Relaxed crystal structures

Sr2Y3O3N2 (I4/mmm), relaxed in r2SCAN+rVV10:
{"group": "I4/mmm", "cell": {"a": 3.494, "c": 24.925}, "sites": [["Y", "2a", 0, 0, 0], ["Y", "4e", 0, 0, 0.4024], ["Sr", "4e", 0, 0, 0.198], ["N", "4e", 0, 0, 0.0942], ["O", "2b", 0, 0, 0.5], ["O", "4e", 0, 0, 0.3069]]}

Sr3Nb2O7 (I4/mmm), relaxed in r2SCAN+rVV10:
{"group": "I4/mmm", "cell": {"a": 4.01, "c": 20.697}, "sites": [["Sr", "2b", 0, 0, 0.5], ["Sr", "4e", 0, 0, 0.3138], ["Nb", "4e", 0, 0, 0.0976], ["O", "2a", 0, 0, 0], ["O", "8g", 0, 0.5, 0.0969], ["O", "4e", 0, 0, 0.1975]]}

Sr11YTi8O28 (Cm), relaxed in r2SCAN+rVV10:
{"group": "Cm", "cell": {"a": 5.505, "b": 20.209, "c": 11, "beta": 90.04}, "sites": [["Y", "2a", 0.9933, 0, -0.0193], ["Sr", "2a", -0.0011, 0, 0.4981], ["Sr", "2a", 0.4966, 0, 0.249], ["Sr", "2a", 0.5016, 0, 0.746], ["Sr", "4b", 0.0014, 0.1845, 1.0036], ["Sr", "4b", 0.0058, 0.1839, 0.501], ["Sr", "4b", 0.4966, 0.1852, 0.2529], ["Sr", "4b", 0.4979, 0.1837, 0.752], ["Ti", "4b", 0.4996, 0.0969, 0.0019], ["Ti", "4b", 0.501, 0.0976, 0.4993], ["Ti", "4b", -0.0045, 0.0962, 0.25], ["Ti", "4b", 0, 0.0985, 0.7495], ["O", "2a", 0.5747, 0, -0.0003], ["O", "2a", 0.5189, 0, 0.4997], ["O", "2a", 0.9671, 0, 0.2566], ["O", "2a", 0.9703, 0, 0.7641], ["O", "4b", 0.4717, 0.1924, 0.0017], ["O", "4b", 0.4851, 0.1944, 0.5033], ["O", "4b", 0.0267, 0.1932, 0.2452], ["O", "4b", 0.0234, 0.1939, 0.7548], ["O", "4b", 0.7333, 0.1011, 0.1326], ["O", "4b", 0.7471, 0.0986, 0.6298], ["O", "4b", 0.2258, 0.0818, 0.1129], ["O", "4b", 0.2443, 0.0919, 0.6242], ["O", "4b", 0.258, 0.0933, 0.3704], ["O", "4b", 0.2548, 0.0855, 0.8754], ["O", "4b", 0.7578, 0.1011, 0.3797], ["O", "4b", 0.7626, 0.1004, 0.8829]]}

Sr2YS3 (I4/mmm), relaxed in r2SCAN+rVV10:
{"group": "I4/mmm", "cell": {"a": 4.116, "c": 17.439}, "sites": [["Y", "2a", 0, 0, 0], ["Sr", "4e", 0, 0, 0.3333], ["S", "2b", 0, 0, 0.5], ["S", "4e", 0, 0, 0.1597]]}

SrYS2 (P4/nmm), relaxed in r2SCAN+rVV10:
{"group": "P4/nmm", "origin": 2, "cell": {"a": 4.056, "c": 11.506}, "sites": [["Y", "2c", 0.25, 0.25, 0.1179], ["S", "2c", 0.25, 0.25, 0.3639], ["Sr", "2c", 0.25, 0.25, 0.6285], ["S", "2c", 0.25, 0.25, 0.8804]]}

Sr2YSe3 (I4/mmm), relaxed in r2SCAN+rVV10:
{"group": "I4/mmm", "cell": {"a": 4.276, "c": 18.117}, "sites": [["Y", "2a", 0, 0, 0], ["Sr", "4e", 0, 0, 0.3332], ["Se", "2b", 0, 0, 0.5], ["Se", "4e", 0, 0, 0.1604]]}

Sr2YS3 (I4/mmm), relaxed in PBEsol:
{"group": "I4/mmm", "cell": {"a": 4.08, "c": 17.287}, "sites": [["Y", "2a", 0, 0, 0], ["Sr", "4e", 0, 0, 0.3334], ["S", "2b", 0, 0, 0.5], ["S", "4e", 0, 0, 0.1596]]}

Sr2YS3 (P-3m1), relaxed in r2SCAN+rVV10:
{"group": "P-3m1", "cell": {"a": 4.084, "c": 10.219}, "sites": [["Y", "1a", 0, 0, 0], ["S", "2d", "1/3", "2/3", 0.1495], ["Sr", "2d", "2/3", "1/3", 0.3275], ["S", "1b", 0, 0, 0.5]]}

Sr2YS3 (P63/mmc), relaxed in r2SCAN+rVV10:
{"group": "P6_3/mmc", "cell": {"a": 4.044, "c": 21.008}, "sites": [["Y", "2b", 0, 0, 0.25], ["S", "2a", 0, 0, 0], ["S", "4f", "1/3", "2/3", 0.1712], ["Sr", "4f", "2/3", "1/3", 0.0854]]}

Sr2YS3 (C2/m), relaxed in r2SCAN+rVV10:
{"group": "C2/m", "cell": {"a": 7.101, "b": 12.288, "c": 7.159, "beta": 109.35}, "sites": [["Y", "4g", 0, 0.167, 0], ["Sr", "2b", 0, 0.5, 0], ["Sr", "2c", 0, 0, 0.5], ["Sr", "4h", 0, 0.6636, 0.5], ["S", "4i", 0.2318, 0, 0.2328], ["S", "8j", 0.2516, 0.3269, 0.2351]]}
